Relaxed surfaces of NO2 (P-1)

Miller indices refer to the conventional cell with roughly a = 6.2 Å, b = 5.2 Å, c = 4.8 Å, alpha = 91.0°, beta = 84.1°, gamma = 90.5°. A slab's termination, or an adsorbate's site, needn't be the most stable one. Unless it was free, the lattice is the bulk crystal's, which may come from another functional.

A (100) slab (8 N and 16 O atoms), relaxed in r2SCAN+rVV10:
24
Lattice="4.8514 0 0 -0.2362 5.1505 0 0 0 22.4777" pbc="T T F"
O 2.223 3.874 6.401
O 4.801 0.122 6.831
O -0.031 2.288 7
N 4.225 1.224 7.057
O 2.98 1.193 7.33
N 2.738 4.23 7.302
N 1.394 1.071 9.476
O 1.123 4.11 9.487
N -0.126 4.056 9.738
O 4.167 2.971 9.83
O 4.108 5.141 9.902
O 1.914 1.421 10.372
O 2.702 3.729 12.106
O 0.508 0.01 12.576
O 0.449 2.18 12.648
N 4.741 1.094 12.739
O 3.492 1.04 12.99
N 3.222 4.08 13.002
O 1.635 3.958 15.147
N 1.877 0.92 15.175
N 0.39 3.927 15.42
O 4.646 2.863 15.478
O -0.185 5.029 15.646
O 2.392 1.276 16.077
